Relaxed structures: F-43m ZnTe(110) on P3221 SiO2(01-11)

4 cells of ZnTe(110) on 3 of SiO2(01-11), with [1-12] along [1-213]; the film is strained by −1.9% and −2.6% in the plane and +1.7% along its normal. The learned potential PET-MAD placed the film on the substrate, for up to three pairs of terminations. DFT then relaxed up to 6 Å on each side of the interface, with the rest of the substrate held and the rest of the film rigid, and the same atoms of each slab alone.

The strained slab of F-43m ZnTe(110) alone (36 Te and 36 Zn atoms), relaxed in r2SCAN+rVV10:
72
Lattice="-2.437 6.8404 0 -12.185 -6.8404 0 0 0 32" pbc="T T F"
Te -12.855 -4.242 7.029
Te -10.417 -0.822 7.03
Te -3.106 -0.822 7.028
Te -7.983 2.598 7.03
Zn -10.633 -3.248 7.796
Zn -8.194 0.17 7.796
Zn -0.884 0.173 7.795
Zn -5.76 3.592 7.795
Zn -6.561 -3.542 9.345
Zn -11.434 -0.122 9.344
Zn -4.122 -0.122 9.342
Zn -1.687 3.299 9.343
Te -9.047 -4.353 9.487
Te -13.921 -0.933 9.486
Te -6.608 -0.933 9.486
Te -4.173 2.487 9.486
Te -12.728 -4.34 11.604
Te -10.29 -0.92 11.604
Te -2.979 -0.919 11.604
Te -7.853 2.5 11.604
Zn -10.253 -3.521 11.66
Zn -7.815 -0.101 11.66
Zn -0.504 -0.101 11.66
Zn -5.378 3.319 11.66
Te -9.052 -4.354 13.814
Zn -6.585 -3.532 13.815
Te -13.926 -0.934 13.814
Te -6.615 -0.934 13.814
Zn -11.459 -0.112 13.815
Zn -4.148 -0.112 13.815
Te -4.178 2.486 13.814
Zn -1.711 3.308 13.815
Te -12.707 -4.354 16.003
Zn -10.241 -3.532 16.004
Te -10.27 -0.934 16.003
Te -2.959 -0.934 16.003
Zn -7.804 -0.112 16.004
Zn -0.492 -0.112 16.004
Te -7.833 2.486 16.003
Zn -5.367 3.308 16.004
Te -9.052 -4.354 18.192
Zn -6.585 -3.532 18.193
Te -13.926 -0.934 18.192
Te -6.615 -0.934 18.192
Zn -11.459 -0.112 18.193
Zn -4.148 -0.112 18.193
Te -4.178 2.486 18.192
Zn -1.711 3.308 18.193
Zn -10.252 -3.525 20.344
Zn -7.815 -0.105 20.344
Zn -0.504 -0.105 20.344
Zn -5.378 3.315 20.344
Te -12.726 -4.343 20.399
Te -10.289 -0.923 20.399
Te -2.978 -0.923 20.399
Te -7.851 2.497 20.399
Te -9.047 -4.358 22.519
Te -13.921 -0.938 22.519
Te -6.61 -0.938 22.519
Te -4.173 2.482 22.519
Zn -6.564 -3.547 22.658
Zn -11.438 -0.127 22.658
Zn -4.127 -0.127 22.658
Zn -1.69 3.294 22.658
Zn -10.633 -3.255 24.208
Zn -8.197 0.165 24.208
Zn -0.886 0.165 24.208
Zn -5.76 3.585 24.208
Te -12.861 -4.248 24.972
Te -10.424 -0.828 24.972
Te -3.113 -0.828 24.972
Te -7.987 2.592 24.972
